Relaxed structures: Fm-3m CdF2(111) on R-3 SbI3(0001)

4 cells of CdF2(111) on 1 of SbI3(0001), with [1-10] along [1-210]; the film is strained by −2.3% and −2.3% in the plane and +3.3% along its normal. The learned potential PET-MAD placed the film on the substrate, for up to three pairs of terminations. DFT then relaxed up to 6 Å on each side of the interface, with the rest of the substrate held and the rest of the film rigid, and the same atoms of each slab alone.

The interface (24 Cd, 48 F, 18 I and 6 Sb atoms), relaxed in r2SCAN+rVV10:
96
Lattice="7.4315 0 0 -3.7157 6.4359 0 0 0 51.2" pbc="T T F"
I 1.218 2.159 6.725
I -2.451 4.308 6.724
I 1.245 6.409 6.725
Sb 0.005 0.001 8.505
Sb 0.004 4.295 8.466
I 2.479 4.321 10.248
I -1.205 2.13 10.251
I -1.262 6.42 10.254
I 4.919 0.023 13.59
I 1.276 2.164 13.59
I 4.952 4.249 13.59
Sb 3.716 2.145 15.332
Sb 0 4.291 15.393
I -1.237 2.187 17.136
I 2.44 4.271 17.136
I -1.203 6.413 17.136
I 1.203 2.105 20.491
I -2.459 4.337 20.49
I 1.307 6.392 20.491
Sb -3.698 6.423 22.142
Sb 3.735 2.133 22.374
I 2.507 0.088 24.074
I 6.12 2.092 24.074
I 2.581 4.214 24.073
F 0.103 2.118 26.824
F 3.772 2.1 26.795
F -1.808 5.261 26.825
F 1.872 5.35 26.832
Cd 1.925 1.018 27.614
Cd 5.63 1.04 27.618
Cd 3.759 4.238 27.619
Cd 0.056 4.243 27.666
F -3.658 6.389 28.428
F -1.804 3.155 28.46
F 1.928 3.175 28.458
F 0.041 6.399 28.457
F 1.908 1.026 30.005
F 5.632 1.016 30.005
F 0.057 4.242 30.013
F 3.777 4.247 30.004
Cd -1.803 3.166 30.824
Cd 1.918 3.169 30.824
Cd -3.659 6.387 30.816
Cd 0.055 6.39 30.823
F 0.056 2.098 31.642
F 3.773 2.097 31.642
F -1.8 5.314 31.641
F 1.914 5.314 31.642
F -1.801 3.169 33.196
F 1.915 3.169 33.196
F -3.659 6.387 33.196
F 0.057 6.387 33.196
Cd 0.057 2.097 34.015
Cd 3.773 2.097 34.015
Cd -1.801 5.315 34.015
Cd 1.915 5.315 34.015
F 1.915 1.024 34.833
F 5.631 1.024 34.833
F 0.057 4.242 34.833
F 3.773 4.242 34.833
F 0.057 2.097 36.405
F 3.773 2.097 36.405
F -1.801 5.315 36.405
F 1.915 5.315 36.405
Cd 1.915 1.024 37.224
Cd 5.631 1.024 37.224
Cd 0.057 4.242 37.224
Cd 3.773 4.242 37.224
F -1.801 3.17 38.042
F 1.915 3.17 38.042
F -3.659 6.388 38.042
F 0.057 6.388 38.042
F 1.914 1.024 39.598
F 5.63 1.024 39.598
F 0.056 4.242 39.598
F 3.772 4.242 39.598
Cd -1.802 3.17 40.421
Cd 1.914 3.17 40.421
Cd -3.659 6.388 40.421
Cd 0.056 6.388 40.421
F 0.058 2.099 41.223
F 3.774 2.099 41.223
F -1.8 5.317 41.223
F 1.916 5.317 41.223
F -1.799 3.169 42.779
F 1.917 3.169 42.779
F -3.656 6.387 42.779
F 0.059 6.387 42.779
Cd 0.059 2.096 43.618
Cd 3.775 2.096 43.618
Cd -1.799 5.314 43.618
Cd 1.917 5.314 43.618
F 1.915 1.024 44.451
F 5.631 1.024 44.451
F 0.057 4.242 44.451
F 3.773 4.242 44.451

The strained slab of Fm-3m CdF2(111) alone (24 Cd and 48 F atoms), relaxed in r2SCAN+rVV10:
72
Lattice="7.4315 0 0 -3.7157 6.4359 0 0 0 30.72" pbc="T T F"
F 0.06 2.094 6.538
F 3.775 2.093 6.538
F -1.798 5.311 6.537
F 1.918 5.312 6.539
Cd 1.917 1.021 7.373
Cd 5.634 1.021 7.374
Cd 0.06 4.239 7.373
Cd 3.776 4.239 7.374
F -1.798 3.167 8.19
F 1.917 3.166 8.189
F -3.656 6.384 8.189
F 0.06 6.385 8.189
F 1.917 1.02 9.747
F 5.632 1.02 9.747
F 0.059 4.237 9.747
F 3.775 4.238 9.747
Cd -1.799 3.165 10.566
Cd 1.917 3.165 10.566
Cd -3.657 6.383 10.566
Cd 0.059 6.383 10.565
F 0.059 2.093 11.38
F 3.774 2.092 11.38
F -1.8 5.31 11.381
F 1.917 5.311 11.38
F -1.799 3.165 12.938
F 1.916 3.165 12.938
F -3.657 6.383 12.938
F 0.059 6.383 12.938
Cd 0.059 2.093 13.756
Cd 3.774 2.093 13.756
Cd -1.799 5.311 13.756
Cd 1.917 5.311 13.756
F 1.917 1.02 14.574
F 5.632 1.02 14.574
F 0.059 4.238 14.574
F 3.774 4.238 14.574
F 0.059 2.093 16.147
F 3.774 2.093 16.147
F -1.799 5.311 16.147
F 1.917 5.311 16.147
Cd 1.917 1.02 16.965
Cd 5.632 1.02 16.965
Cd 0.059 4.238 16.965
Cd 3.774 4.238 16.965
F -1.799 3.166 17.783
F 1.916 3.166 17.783
F -3.657 6.384 17.783
F 0.059 6.384 17.783
F 1.915 1.02 19.339
F 5.631 1.02 19.339
F 0.057 4.238 19.339
F 3.773 4.238 19.339
Cd -1.8 3.166 20.162
Cd 1.916 3.166 20.162
Cd -3.658 6.384 20.162
Cd 0.058 6.384 20.162
F 0.06 2.095 20.964
F 3.775 2.095 20.964
F -1.798 5.314 20.964
F 1.918 5.314 20.964
F -1.797 3.165 22.52
F 1.919 3.165 22.52
F -3.655 6.383 22.52
F 0.061 6.383 22.52
Cd 0.061 2.092 23.359
Cd 3.776 2.092 23.359
Cd -1.797 5.31 23.359
Cd 1.919 5.31 23.359
F 1.917 1.021 24.193
F 5.632 1.021 24.193
F 0.059 4.239 24.193
F 3.774 4.239 24.193
